Relaxed structures from a DFT study of a Si vacancy near the interface of SiO2 on 4H-SiC(11-20)

They can include metastable forms and reference structures, such as a clean host or a free molecule. Learned potentials proposed many of the starting structures, and made any amorphous part.

A periodic cell (C160H8O114Si211, charge -3, net moment 1 μB), relaxed in HSE06:
493
Lattice="10.6618 10.0772 0 -10.6618 10.0772 0 0.455 0.5969 26.1351" pbc="T T T"
C -2.555 12.189 0.549
C 8.104 12.19 0.539
C -4.237 9.515 0.628
C 6.407 9.515 0.61
Si -7.858 10.229 0.638
Si 2.811 10.226 0.644
C -7.83 12.149 0.597
C 2.819 12.155 0.594
Si 4.578 5.189 0.749
C -6.095 7.077 0.673
C 4.547 7.072 0.663
Si -4.305 7.617 0.686
Si 6.374 7.6 0.661
Si -2.539 10.29 0.738
Si 8.106 10.265 0.739
Si 4.578 15.264 0.744
C -0.567 17.303 0.748
Si 1.03 2.633 0.793
C 0.942 4.529 0.799
C -4.317 4.603 0.836
Si -0.73 5.351 0.813
C -0.607 7.221 0.756
C -9.571 9.515 0.757
C 1.084 9.513 0.762
Si 1.02 12.719 0.791
Si -4.337 12.801 0.791
Si 6.327 12.806 0.782
C -4.344 14.647 0.839
C 0.919 14.61 0.795
Si -0.771 15.449 0.818
Si 1.184 7.669 0.91
Si 1.191 17.744 0.897
C 7.375 7.029 2.006
Si 0.115 0.157 2.233
Si -1.638 2.719 2.158
C -3.381 7.101 2.239
C -6.984 9.609 2.207
C 3.677 9.621 2.201
C -1.64 9.652 2.243
C 9.017 9.654 2.233
Si -5.211 10.222 2.176
Si 0.137 10.243 2.241
Si 5.477 10.208 2.2
C 5.445 12.131 2.235
Si -6.957 12.74 2.2
Si 3.704 12.746 2.191
Si -1.639 12.811 2.162
Si -1.673 17.829 2.234
C 0.128 2.049 2.273
C 3.686 4.533 2.257
C -1.627 4.619 2.283
Si -3.407 5.212 2.333
Si 1.927 5.161 2.31
Si -6.94 7.706 2.265
Si 3.76 7.725 2.254
Si -1.607 7.767 2.252
C -5.198 12.099 2.276
C 0.123 12.122 2.276
C 3.679 14.633 2.251
C -1.635 14.674 2.291
Si 1.904 15.239 2.3
Si -3.413 15.359 2.312
C 1.99 7.03 2.383
C 1.993 17.108 2.385
C -4.301 9.605 3.734
C 6.34 9.767 3.718
C 2.798 12.134 3.747
C -2.528 12.152 3.733
C 8.159 12.17 3.725
Si 1.015 2.672 3.804
C -4.311 4.551 3.825
C 1.022 4.556 3.834
Si -0.744 5.207 3.819
Si 4.599 5.186 3.799
C 4.432 7.021 3.798
C -6.041 7.092 3.785
C -0.737 7.11 3.797
Si -4.277 7.724 3.776
Si 1.053 7.713 3.837
C -9.635 9.602 3.771
C 1.035 9.602 3.776
Si -7.868 10.236 3.756
Si 2.818 10.235 3.756
Si 8.071 10.235 3.757
Si -2.532 10.269 3.769
C -7.866 12.126 3.75
Si 6.351 12.698 3.785
Si -4.305 12.774 3.791
Si 1.019 12.755 3.803
C -4.303 14.644 3.823
C 1.017 14.634 3.828
Si -0.765 15.289 3.813
Si 4.584 15.264 3.79
C -0.751 17.183 3.784
Si 1.014 17.787 3.827
Si 5.495 10.213 5.236
Si 0.112 0.152 5.305
C 0.131 2.05 5.334
Si -1.645 2.683 5.283
C -1.639 4.578 5.343
C 3.689 4.551 5.335
Si -3.418 5.194 5.337
Si 1.927 5.2 5.347
C -3.402 7.096 5.319
Si -6.964 7.716 5.309
Si -1.632 7.727 5.322
Si 3.718 7.727 5.328
C -6.971 9.605 5.298
C -1.644 9.617 5.308
C 3.691 9.611 5.303
C 9.008 9.616 5.299
Si -5.197 10.24 5.285
Si 0.14 10.239 5.312
C -5.197 12.124 5.322
C 0.132 12.124 5.333
C 5.449 12.143 5.343
Si -6.973 12.752 5.299
Si -1.641 12.771 5.292
Si 3.694 12.756 5.298
C -1.638 14.633 5.333
C 3.685 14.651 5.324
Si -3.416 15.325 5.347
Si 1.911 15.279 5.339
Si -1.701 17.784 5.304
C 1.918 7.095 5.374
C 1.926 17.173 5.352
C 7.321 7.021 5.469
C -6.072 7.095 6.846
Si -4.3 7.721 6.842
Si 6.385 7.704 6.808
C -4.308 9.608 6.835
C 6.35 9.609 6.833
Si -7.868 10.238 6.833
Si -2.533 10.248 6.839
Si 2.807 10.24 6.829
Si 8.117 10.233 6.82
C -7.867 12.129 6.841
C -2.537 12.135 6.841
C 2.791 12.136 6.84
C 8.124 12.14 6.837
Si 6.343 12.757 6.848
Si -0.762 15.299 6.845
Si 1.018 2.678 6.86
C -4.305 4.575 6.876
C 1.024 4.568 6.88
Si -0.748 5.205 6.863
Si 4.588 5.2 6.852
C -0.747 7.102 6.866
C 4.587 7.091 6.864
Si 1.03 7.723 6.876
C -9.639 9.612 6.852
C 1.023 9.612 6.859
Si -4.316 12.763 6.854
Si 1.018 12.763 6.86
C -4.319 14.628 6.877
C 1.021 14.649 6.876
Si 4.582 15.276 6.85
C -0.721 17.187 6.858
Si 1.029 17.799 6.868
C 0.124 2.06 8.408
Si -1.653 2.681 8.372
C -1.64 4.573 8.396
C 3.688 4.568 8.399
Si -3.413 5.205 8.392
Si 1.919 5.203 8.402
C -3.409 7.1 8.386
C 1.921 7.099 8.411
C 7.24 7.109 8.422
Si -6.963 7.719 8.372
Si -1.636 7.727 8.386
Si 3.703 7.719 8.373
C -6.976 9.606 8.378
C -1.647 9.615 8.383
C 3.685 9.61 8.381
C 9.012 9.615 8.378
Si -5.202 10.241 8.371
Si 0.13 10.248 8.385
Si 5.468 10.234 8.356
C -5.205 12.128 8.399
C 0.122 12.141 8.408
C 5.457 12.136 8.399
Si -6.98 12.759 8.371
Si -1.652 12.772 8.375
Si 3.683 12.756 8.368
C 3.691 14.647 8.392
C -1.645 14.656 8.389
Si -3.422 15.299 8.378
Si 1.915 15.282 8.395
C 1.932 17.177 8.405
Si -1.646 17.797 8.367
Si 0.122 20.318 8.379
Si 1.011 2.685 9.941
C -4.301 4.573 9.936
C 1.028 4.573 9.947
Si -0.745 5.205 9.916
Si 4.587 5.203 9.92
C -6.065 7.094 9.902
C -0.738 7.101 9.924
C 4.59 7.095 9.912
Si -4.294 7.724 9.909
Si 1.034 7.727 9.928
Si 6.368 7.726 9.92
C -9.649 9.618 9.929
C -4.315 9.613 9.917
C 1.012 9.62 9.933
C 6.343 9.618 9.922
Si -7.874 10.238 9.906
Si -2.54 10.248 9.909
Si 2.793 10.239 9.906
Si 8.12 10.24 9.902
C -7.877 12.13 9.904
C -2.545 12.141 9.923
C 2.784 12.133 9.904
C 8.117 12.139 9.922
Si -4.32 12.766 9.928
Si 1.011 12.766 9.941
Si 6.341 12.758 9.927
C -4.302 14.651 9.936
C 1.027 14.653 9.942
Si -0.75 15.288 9.907
Si 4.586 15.277 9.917
C -0.738 17.18 9.92
Si 1.031 17.802 9.921
Si -1.663 2.687 11.45
C -3.379 7.102 11.441
Si -6.957 7.71 11.419
Si -1.61 7.735 11.45
Si 3.705 7.711 11.424
C -1.656 9.622 11.45
C 9.005 9.621 11.448
Si -5.221 10.251 11.443
Si 5.441 10.251 11.443
Si -6.996 12.755 11.425
Si 3.665 12.755 11.424
Si -1.612 17.81 11.446
C 0.107 2.078 11.51
C -1.629 4.576 11.453
C 3.695 4.56 11.462
Si -3.405 5.205 11.456
Si 1.93 5.208 11.47
C 1.929 7.102 11.463
C 7.281 7.104 11.459
C -6.984 9.601 11.45
C 3.676 9.602 11.454
Si 0.12 10.258 11.464
C -5.22 12.142 11.478
C 5.441 12.144 11.48
C 0.107 12.157 11.51
Si -1.662 12.77 11.451
C 3.695 14.638 11.458
C -1.629 14.656 11.451
Si -3.407 15.286 11.455
Si 1.928 15.286 11.466
C 1.931 17.18 11.458
Si 0.117 20.332 11.46
C -6.01 7.035 12.894
C 4.65 7.035 12.901
Si -4.277 7.74 12.942
C -7.932 12.11 12.908
C 2.73 12.112 12.909
C -4.285 4.57 13.015
C 1.079 4.621 13.047
Si -0.713 5.23 12.957
Si 4.597 5.158 12.995
C -0.706 7.113 12.998
Si 1.074 7.745 13.003
Si 6.384 7.74 12.951
C -4.358 9.629 12.979
C 0.997 9.621 13.004
C 6.302 9.631 12.983
Si -7.898 10.231 12.976
Si -2.579 10.228 12.973
Si 2.764 10.232 12.978
Si 8.082 10.225 12.972
C -2.581 12.125 12.989
C 8.08 12.124 12.989
Si -4.336 12.764 13.025
Si 6.326 12.763 13.026
C -4.285 14.647 13.017
C 1.08 14.699 13.044
Si 4.597 15.235 12.993
Si -0.714 15.31 12.955
C -0.706 17.191 12.998
Si 1.074 17.821 12.999
C 0.998 19.697 13.002
Si 1.013 2.722 13.052
Si 1.013 12.801 13.052
Si -1.688 2.732 14.428
Si -6.801 7.685 14.385
Si 3.86 7.686 14.39
Si -7.096 12.673 14.422
Si 3.567 12.675 14.422
Si -1.688 12.812 14.429
C -1.628 4.613 14.468
Si -3.379 5.304 14.484
C -3.401 7.164 14.493
C 2.076 7.21 14.528
C 7.26 7.165 14.503
Si -1.641 7.704 14.511
C -6.948 9.526 14.475
C 3.712 9.528 14.479
C -1.676 9.559 14.457
C 8.986 9.559 14.456
Si 0.032 10.22 14.497
Si 10.694 10.218 14.495
C -1.628 14.692 14.468
Si -3.38 15.382 14.487
C 2.078 17.287 14.526
Si -1.641 17.78 14.513
C 0.056 2.04 14.584
C 3.722 4.498 14.582
Si 1.991 5.329 14.586
Si -5.219 10.224 14.56
Si 5.442 10.226 14.563
C -5.308 12.121 14.554
C 0.056 12.119 14.585
C 5.353 12.123 14.557
C 3.723 14.578 14.581
Si 1.991 15.407 14.583
H -2.169 9.936 15.359
H 8.493 9.936 15.359
H -7.782 12.165 15.626
H 2.88 12.169 15.627
O -5.902 7.276 15.727
O 4.758 7.279 15.732
O -4.233 5.015 15.849
O 0.959 5.066 15.816
O -0.965 6.927 15.84
O -7.606 9.485 15.784
O -4.464 9.475 15.819
O 3.053 9.487 15.787
O 6.196 9.478 15.823
O 0.961 15.143 15.814
O -0.962 17.005 15.841
O 0.56 19.546 15.849
Si -0.647 5.321 15.894
Si 1.782 8.416 15.947
O 0.557 9.469 15.851
O -5.184 12.769 15.851
O 5.477 12.773 15.853
O -4.233 15.089 15.851
Si -0.646 15.398 15.894
Si 1.784 18.492 15.945
O 0.332 2.44 15.973
Si -4.366 7.831 15.958
Si 6.293 7.833 15.963
O -2.207 12.426 15.957
O 8.454 12.426 15.955
O 0.333 12.517 15.974
Si -5.673 14.355 15.974
Si 4.989 14.359 15.974
Si -0.977 2.821 16.925
Si -0.975 12.898 16.926
O -1.059 4.438 17.202
O -1.056 14.515 17.202
O 1.661 7.631 17.344
O 1.667 17.711 17.344
O 4.36 4.591 17.415
O -3.722 7.512 17.419
O 6.934 7.515 17.424
O 4.364 14.674 17.417
O -0.978 2.097 18.332
O -0.976 12.173 18.333
Si 1.723 7.812 18.942
Si -3.5 8.13 18.912
Si 7.154 8.132 18.918
Si 1.719 17.898 18.943
O -2.063 8.887 18.984
O 8.594 8.882 18.993
Si -6.116 14.365 18.981
Si 4.547 14.369 18.984
O -7.373 8.081 19.228
O 3.291 8.077 19.22
O -4.81 9.052 19.15
O 5.848 9.064 19.154
O 0.613 8.924 19.344
O -6.703 12.923 19.311
O 3.981 12.916 19.305
O 0.609 19.011 19.335
O -4.554 14.384 19.356
O 6.108 14.411 19.365
O -6.912 10.467 19.619
O 3.73 10.462 19.628
O 1.401 6.488 19.824
O 1.397 16.577 19.83
Si -1.339 2.144 19.902
O 3.751 5.363 19.856
Si -6.256 9.044 19.866
Si 4.401 9.043 19.868
Si -1.335 12.218 19.904
O 3.738 15.433 19.86
Si -0.834 9.226 20.007
Si -0.836 19.306 20.012
O -3.46 7.08 20.128
O 7.179 7.072 20.122
O -2.884 12.555 20.145
O 7.775 12.569 20.14
O 1.715 1.97 20.289
Si -7.353 11.833 20.276
Si 3.31 11.84 20.273
O 1.719 12.076 20.282
O -0.971 10.762 20.443
O 9.68 10.766 20.442
O -0.473 3.225 20.722
O -0.477 13.304 20.723
Si -3.79 13.782 20.651
Si 6.872 13.793 20.655
Si 2.476 5.721 20.775
Si 2.47 15.809 20.782
Si 1.001 2.989 21.323
O -2.926 4.888 21.328
Si 0.999 13.08 21.325
O -2.934 14.96 21.32
O 1.775 4.403 21.365
O -0.924 8.442 21.403
O -6.073 8.672 21.421
O 4.58 8.664 21.42
O 1.76 14.501 21.381
O -0.908 18.529 21.408
Si -3.482 6.375 21.585
Si -3.487 16.449 21.583
O -4.85 13.32 21.749
O -6.917 11.858 21.822
O 3.741 11.872 21.819
O 5.809 13.337 21.751
O 3.025 6.621 22.002
O 3.029 16.71 22.006
O -5.001 6.392 22.148
O 5.66 6.391 22.157
Si -6.249 7.392 22.397
Si 4.405 7.385 22.401
O -2.545 7.036 22.713
Si -5.642 12.297 22.698
Si 5.02 12.302 22.694
O -2.525 17.107 22.682
O 1.016 2.335 22.802
Si -1.662 8.381 22.837
O 1.012 12.42 22.802
Si -1.66 18.457 22.839
O -4.728 11.028 23.02
O 5.936 11.033 22.994
O -2.657 9.605 23.139
O 8.001 9.603 23.128
O -6.245 7.904 23.916
O 4.371 7.901 23.913
O 8.104 12.122 23.937
O -0.524 8.293 23.981
Si -3.438 10.76 23.965
Si 7.219 10.759 23.954
O -2.553 12.115 23.967
O -6.124 13.003 24.046
O 4.535 13.004 24.043
O -0.522 18.373 23.982
O -0.612 3.781 24.076
O -0.616 13.868 24.08
Si 0.865 3.149 24.196
Si 0.86 13.235 24.197
O 2.235 4.024 24.357
O 2.234 14.108 24.358
O -3.046 4.574 24.459
O -3.069 14.634 24.469
Si -2.005 3.307 24.792
Si -2.01 13.404 24.8
Si 3.645 3.673 25.155
Si 3.642 13.747 25.155
O 7.314 7.38 25.342
Si 3.962 8.342 25.41
Si -6.679 8.355 25.403
Si -0.356 8.979 25.436
O -4.163 10.458 25.404
O 6.49 10.511 25.39
Si -0.353 19.052 25.444
Si -2.878 5.791 25.545
O -3.197 7.413 25.486
O -6.769 9.991 25.499
O 3.868 9.982 25.495
O -1.52 10.104 25.545
O 9.149 10.109 25.533
Si -2.928 15.887 25.544
O 4.309 5.098 25.556
O 0.958 9.964 25.558
O 0.767 12.536 25.65
O 4.328 15.172 25.553
O 0.971 20.039 25.551
O 0.774 2.458 25.653
O -1.27 5.648 25.708
O 2.46 7.749 25.712
H 6.031 13.001 25.725
O -1.312 15.742 25.711
O 2.504 17.824 25.712
H -4.641 12.916 25.767
H 1.926 5.529 26.069
H 1.901 15.606 26.061

A periodic cell (C160H8O114Si211, charge -4), relaxed in HSE06:
493
Lattice="10.6618 10.0772 0 -10.6618 10.0772 0 0.455 0.5969 26.1351" pbc="T T T"
C -2.557 12.192 0.55
C 8.103 12.188 0.54
C -4.239 9.514 0.629
C 6.405 9.512 0.616
Si -7.856 10.231 0.639
C -7.83 12.148 0.597
C 2.816 12.152 0.596
C -6.095 7.075 0.673
C 4.536 7.068 0.674
C -0.628 7.226 0.739
Si -4.305 7.616 0.687
Si 6.36 7.596 0.674
Si 2.81 10.213 0.655
Si -2.541 10.294 0.736
Si 8.103 10.261 0.744
Si 4.578 15.261 0.747
C -0.56 17.303 0.748
Si 1.032 2.637 0.795
C 0.938 4.529 0.796
C -4.318 4.6 0.837
Si 4.572 5.191 0.757
Si -0.731 5.353 0.809
C -9.567 9.514 0.757
C 1.075 9.515 0.758
Si 1.019 12.718 0.797
Si -4.339 12.805 0.797
Si 6.325 12.801 0.785
C -4.346 14.649 0.845
C 0.916 14.61 0.798
Si -0.776 15.451 0.824
Si 1.167 7.67 0.901
Si 1.195 17.743 0.897
C 7.393 7.023 1.992
Si 0.119 0.158 2.233
Si -1.634 2.722 2.159
C -3.385 7.099 2.24
Si -1.61 7.766 2.249
C -6.983 9.608 2.207
C 3.672 9.608 2.207
C -1.644 9.652 2.24
C 9.024 9.655 2.233
Si -5.212 10.224 2.178
Si 0.136 10.241 2.241
Si 5.47 10.195 2.207
C 5.442 12.126 2.233
Si 3.703 12.741 2.193
Si -6.957 12.75 2.204
Si -1.64 12.813 2.166
Si -1.67 17.828 2.237
C 0.131 2.049 2.273
C 3.682 4.531 2.256
C -1.626 4.622 2.281
Si -3.407 5.209 2.335
Si 1.928 5.17 2.309
Si -6.939 7.706 2.267
Si 3.752 7.683 2.313
C -5.198 12.099 2.279
C 0.12 12.121 2.279
C 3.679 14.631 2.252
C -1.636 14.674 2.295
Si 1.904 15.238 2.302
Si -3.42 15.362 2.326
C 1.952 7.032 2.36
C 1.996 17.108 2.385
C -4.301 9.603 3.735
C 6.357 9.796 3.719
C -2.529 12.15 3.734
C 2.797 12.131 3.748
C 8.17 12.176 3.725
Si 1.019 2.677 3.805
C -4.311 4.544 3.825
C 1.022 4.557 3.834
Si -0.741 5.209 3.818
Si 4.586 5.253 3.801
C 4.453 7.025 3.799
C -6.04 7.089 3.786
C -0.745 7.111 3.795
Si -4.278 7.723 3.776
Si 1.053 7.705 3.834
C -9.631 9.602 3.772
C 1.031 9.6 3.775
Si -7.866 10.238 3.756
Si 2.821 10.226 3.756
Si 8.08 10.241 3.758
Si -2.533 10.27 3.767
C -7.865 12.125 3.752
Si 6.353 12.681 3.785
Si -4.307 12.786 3.793
Si 1.021 12.752 3.804
C -4.312 14.643 3.827
C 1.019 14.633 3.83
Si -0.765 15.288 3.814
Si 4.586 15.26 3.79
C -0.744 17.182 3.786
Si 1.017 17.787 3.828
Si 5.493 10.201 5.231
Si 0.116 0.154 5.306
C 0.135 2.051 5.335
Si -1.64 2.686 5.282
C 3.69 4.548 5.339
C -1.638 4.58 5.344
Si -3.417 5.191 5.335
Si 1.935 5.212 5.343
C -3.405 7.094 5.32
Si -6.962 7.715 5.308
Si -1.634 7.725 5.321
Si 3.734 7.693 5.269
C -6.969 9.603 5.298
C -1.646 9.615 5.308
C 3.69 9.602 5.299
C 9.017 9.617 5.301
Si -5.196 10.242 5.285
Si 0.142 10.235 5.309
C -5.196 12.123 5.324
C 0.132 12.122 5.334
C 5.448 12.139 5.346
Si -6.97 12.762 5.298
Si -1.64 12.771 5.29
Si 3.694 12.751 5.297
C -1.635 14.63 5.334
C 3.686 14.648 5.325
Si -3.416 15.328 5.34
Si 1.913 15.277 5.339
Si -1.689 17.784 5.31
C 1.901 7.099 5.382
C 1.93 17.172 5.353
C 7.356 7.013 5.493
Si 4.587 5.203 6.844
C -6.071 7.094 6.848
Si -4.3 7.72 6.841
Si 6.382 7.699 6.796
C -4.308 9.607 6.837
C 6.352 9.606 6.832
Si -7.865 10.239 6.833
Si -2.533 10.248 6.837
Si 2.811 10.23 6.818
Si 8.117 10.231 6.816
C -7.865 12.127 6.842
C -2.536 12.134 6.842
C 2.791 12.132 6.841
C 8.125 12.139 6.836
Si 6.343 12.753 6.845
Si -0.762 15.301 6.842
Si 4.583 15.274 6.848
Si 1.022 2.682 6.858
C -4.304 4.573 6.876
C 1.024 4.569 6.88
Si -0.746 5.207 6.861
C -0.756 7.103 6.871
C 4.584 7.088 6.856
Si 1.024 7.722 6.871
C -9.634 9.612 6.854
C 1.02 9.612 6.861
Si -4.315 12.766 6.851
Si 1.02 12.76 6.858
C -4.318 14.627 6.877
C 1.022 14.647 6.877
C -0.705 17.188 6.865
Si 1.038 17.8 6.871
Si 5.468 10.23 8.35
C 0.125 2.059 8.408
Si -1.652 2.681 8.368
C -1.64 4.573 8.397
C 3.689 4.567 8.4
Si -3.413 5.204 8.39
Si 1.92 5.204 8.397
C -3.411 7.1 8.389
C 1.919 7.099 8.411
C 7.241 7.11 8.423
Si -6.959 7.718 8.372
Si -1.639 7.727 8.385
Si 3.705 7.714 8.358
C -6.973 9.605 8.379
C -1.648 9.615 8.385
C 3.686 9.607 8.379
C 9.014 9.614 8.377
Si -5.201 10.242 8.37
Si 0.13 10.248 8.381
C -5.204 12.128 8.4
C 0.122 12.141 8.409
C 5.458 12.133 8.4
Si -6.979 12.761 8.367
Si -1.652 12.774 8.372
Si 3.684 12.752 8.364
C 3.692 14.645 8.393
C -1.644 14.657 8.389
Si -3.423 15.302 8.37
Si 1.917 15.281 8.393
C 1.939 17.175 8.409
Si -1.646 17.795 8.362
Si 0.123 20.318 8.376
Si 1.011 2.685 9.938
C -4.301 4.571 9.936
C 1.028 4.572 9.947
Si -0.744 5.204 9.913
Si 4.587 5.203 9.915
C -6.063 7.093 9.905
C -0.738 7.101 9.925
C 4.589 7.095 9.91
Si -4.293 7.724 9.909
Si 1.035 7.726 9.923
Si 6.367 7.725 9.916
C -9.648 9.617 9.929
C -4.314 9.613 9.919
C 1.013 9.62 9.933
C 6.343 9.618 9.921
Si -7.872 10.238 9.904
Si -2.539 10.248 9.907
Si 2.794 10.237 9.9
Si 8.12 10.239 9.898
C -7.877 12.13 9.904
C -2.544 12.141 9.923
C 2.785 12.132 9.903
C 8.118 12.138 9.922
Si -4.32 12.768 9.925
Si 1.012 12.765 9.938
Si 6.342 12.756 9.924
C -4.301 14.651 9.935
C 1.028 14.652 9.942
Si -0.75 15.288 9.903
Si 4.586 15.275 9.915
C -0.736 17.18 9.921
Si 1.032 17.802 9.919
Si -1.662 2.687 11.447
C -3.378 7.102 11.443
Si -6.957 7.71 11.418
Si -1.609 7.734 11.448
Si 3.705 7.71 11.419
C -1.655 9.621 11.45
C 9.006 9.62 11.448
Si 5.442 10.249 11.439
Si -5.22 10.251 11.441
Si -6.996 12.756 11.422
Si -1.662 12.77 11.448
Si 3.665 12.754 11.422
Si -1.612 17.809 11.444
C 0.108 2.077 11.51
C -1.628 4.576 11.454
C 3.695 4.56 11.462
Si -3.404 5.204 11.454
Si 1.931 5.208 11.467
C 1.929 7.102 11.464
C 7.282 7.104 11.46
C -6.983 9.6 11.451
C 3.676 9.602 11.453
Si 0.121 10.258 11.461
C -5.22 12.142 11.479
C 5.441 12.143 11.48
C 0.108 12.157 11.51
C 3.695 14.637 11.459
C -1.628 14.656 11.451
Si -3.407 15.286 11.451
Si 1.928 15.286 11.463
C 1.932 17.179 11.459
Si 0.118 20.331 11.458
C -6.009 7.034 12.895
C 4.651 7.035 12.9
Si -4.277 7.739 12.94
Si 6.385 7.74 12.949
C -7.931 12.11 12.908
C 2.73 12.111 12.909
Si 1.013 2.722 13.049
C -4.284 4.569 13.015
C 1.08 4.62 13.047
Si -0.712 5.23 12.955
Si 4.597 5.158 12.993
C -0.706 7.113 12.998
Si 1.075 7.744 13
C -4.357 9.629 12.979
C 0.998 9.62 13.004
C 6.302 9.631 12.983
Si -7.898 10.23 12.974
Si -2.579 10.228 12.972
Si 2.765 10.231 12.975
Si 8.082 10.225 12.969
C -2.581 12.124 12.989
C 8.08 12.123 12.989
Si -4.336 12.765 13.023
Si 1.013 12.801 13.05
Si 6.326 12.762 13.024
C -4.285 14.647 13.017
C 1.08 14.699 13.044
Si 4.597 15.235 12.991
Si -0.714 15.309 12.953
C -0.706 17.191 12.998
Si 1.074 17.82 12.998
C 0.998 19.697 13.002
Si -1.688 2.732 14.426
Si -6.801 7.684 14.384
Si 3.86 7.686 14.388
Si -7.095 12.673 14.42
Si 3.567 12.674 14.421
Si -1.688 12.812 14.427
C -1.628 4.613 14.468
Si -3.38 5.303 14.483
C -3.4 7.164 14.494
C 2.077 7.21 14.528
C 7.26 7.165 14.504
Si -1.641 7.703 14.51
C -6.948 9.526 14.475
C 3.713 9.527 14.478
C -1.676 9.559 14.457
C 8.986 9.559 14.456
Si 0.033 10.219 14.495
Si 10.695 10.218 14.493
C -1.627 14.692 14.468
Si -3.381 15.382 14.486
C 2.078 17.287 14.526
Si -1.641 17.78 14.511
C 0.056 2.04 14.583
C 3.723 4.498 14.582
Si 1.991 5.328 14.584
Si -5.219 10.224 14.558
Si 5.443 10.225 14.56
C -5.308 12.121 14.554
C 0.056 12.118 14.584
C 5.353 12.123 14.556
C 3.723 14.577 14.581
Si 1.991 15.406 14.581
H -2.169 9.936 15.359
H 8.493 9.936 15.358
H -7.78 12.165 15.626
H 2.881 12.17 15.627
O -5.902 7.277 15.727
O 4.757 7.28 15.733
O -4.233 5.015 15.849
O 0.96 5.067 15.816
O -0.966 6.927 15.841
O -7.605 9.485 15.784
O -4.465 9.475 15.819
O 3.052 9.488 15.786
O 6.195 9.478 15.823
O 0.961 15.144 15.814
O -0.962 17.005 15.841
O 0.56 19.547 15.849
Si -0.646 5.321 15.892
Si 1.783 8.416 15.944
O 0.557 9.47 15.851
O -5.183 12.77 15.851
O 5.478 12.773 15.853
O -4.233 15.089 15.852
Si -0.645 15.399 15.892
Si 1.784 18.492 15.943
O 0.332 2.44 15.973
Si -4.367 7.831 15.956
Si 6.293 7.834 15.963
O -2.206 12.427 15.957
O 8.454 12.427 15.955
O 0.333 12.517 15.974
Si -5.673 14.355 15.972
Si 4.989 14.358 15.973
Si -0.976 2.822 16.924
Si -0.975 12.9 16.925
O -1.058 4.439 17.201
O -1.055 14.517 17.202
O 1.662 7.632 17.343
O 1.665 17.712 17.344
O 4.361 4.59 17.414
O -3.724 7.512 17.418
O 6.933 7.517 17.425
O 4.365 14.674 17.417
O -0.977 2.099 18.331
O -0.975 12.176 18.332
Si 1.722 7.814 18.941
Si -3.502 8.131 18.91
Si 7.152 8.13 18.92
Si 1.716 17.898 18.942
O -2.066 8.891 18.98
O 8.592 8.882 18.997
Si -6.116 14.367 18.981
Si 4.546 14.37 18.983
O -4.813 9.053 19.149
O -7.376 8.084 19.225
O 3.289 8.083 19.221
O 5.847 9.062 19.157
O 0.609 8.925 19.339
O -6.704 12.925 19.314
O 3.973 12.92 19.306
O 0.606 19.01 19.336
O -4.553 14.386 19.354
O 6.107 14.407 19.364
O -6.913 10.47 19.615
O 3.736 10.467 19.628
O 1.401 6.49 19.823
O 1.397 16.577 19.828
Si -1.338 2.146 19.902
O 3.751 5.367 19.852
Si -6.259 9.046 19.865
Si 4.4 9.045 19.873
Si -1.335 12.221 19.903
O 3.74 15.439 19.857
Si -0.837 9.229 20.004
Si -0.838 19.306 20.016
O -3.461 7.08 20.124
O 7.178 7.068 20.121
O -2.883 12.559 20.144
O 7.777 12.571 20.139
O 1.715 1.971 20.289
Si -7.353 11.834 20.278
Si 3.31 11.841 20.277
O 1.718 12.071 20.287
O -0.972 10.764 20.44
O 9.68 10.767 20.44
O -0.471 3.227 20.72
O -0.475 13.306 20.722
Si -3.793 13.783 20.653
Si 6.871 13.793 20.657
Si 2.478 5.724 20.775
Si 2.471 15.809 20.781
Si 1.002 2.99 21.325
O -2.928 4.891 21.325
Si 0.999 13.079 21.329
O -2.939 14.96 21.323
O 1.776 4.404 21.36
O -0.929 8.442 21.396
O -6.077 8.674 21.419
O 4.577 8.666 21.424
O 1.763 14.499 21.375
O -0.907 18.532 21.413
Si -3.484 6.377 21.583
Si -3.49 16.45 21.587
O -4.858 13.317 21.742
O -6.917 11.851 21.823
O 3.743 11.872 21.822
O 5.807 13.336 21.75
O 3.024 6.624 22
O 3.028 16.713 22.004
O -5.004 6.394 22.141
O 5.656 6.395 22.157
Si -6.251 7.395 22.399
Si 4.402 7.39 22.412
O -2.549 7.043 22.707
Si -5.643 12.296 22.702
Si 5.021 12.302 22.7
O -2.524 17.109 22.68
O 1.016 2.336 22.802
Si -1.666 8.388 22.833
O 1.01 12.423 22.805
Si -1.661 18.46 22.846
O -4.726 11.03 23.02
O 5.939 11.034 22.996
O -2.659 9.613 23.129
O 8 9.606 23.127
O -6.243 7.906 23.915
O 4.366 7.903 23.918
O 8.103 12.124 23.937
O -0.526 8.304 23.972
Si -3.435 10.765 23.97
Si 7.22 10.759 23.962
O -2.557 12.124 23.966
O -6.127 13.004 24.043
O 4.534 13.009 24.044
O -0.522 18.375 23.984
O -0.613 3.777 24.072
O -0.619 13.871 24.076
Si 0.865 3.149 24.2
Si 0.857 13.24 24.202
O 2.236 4.022 24.352
O 2.234 14.107 24.356
O -3.048 4.573 24.456
O -3.07 14.642 24.472
Si -2.005 3.307 24.797
Si -2.013 13.412 24.806
Si 3.646 3.675 25.16
Si 3.64 13.744 25.162
O 7.306 7.382 25.343
Si 3.958 8.337 25.426
Si -6.677 8.356 25.406
Si -0.366 8.988 25.432
O -4.165 10.456 25.403
O 6.49 10.511 25.394
Si -2.881 5.787 25.547
O -3.2 7.41 25.484
O -6.767 9.991 25.498
O 3.866 9.98 25.498
O -1.533 10.113 25.533
O 9.147 10.109 25.533
Si -0.354 19.052 25.451
O 4.313 5.097 25.552
O 0.943 9.978 25.553
O 4.326 15.171 25.554
Si -2.933 15.892 25.557
O 0.97 20.04 25.552
O 0.774 2.457 25.653
O -1.273 5.638 25.705
O 2.445 7.756 25.698
O 0.76 12.543 25.653
H 6.033 13.002 25.724
O -1.314 15.743 25.714
O 2.507 17.824 25.709
H -4.64 12.917 25.77
H 1.926 5.531 26.069
H 1.899 15.606 26.064
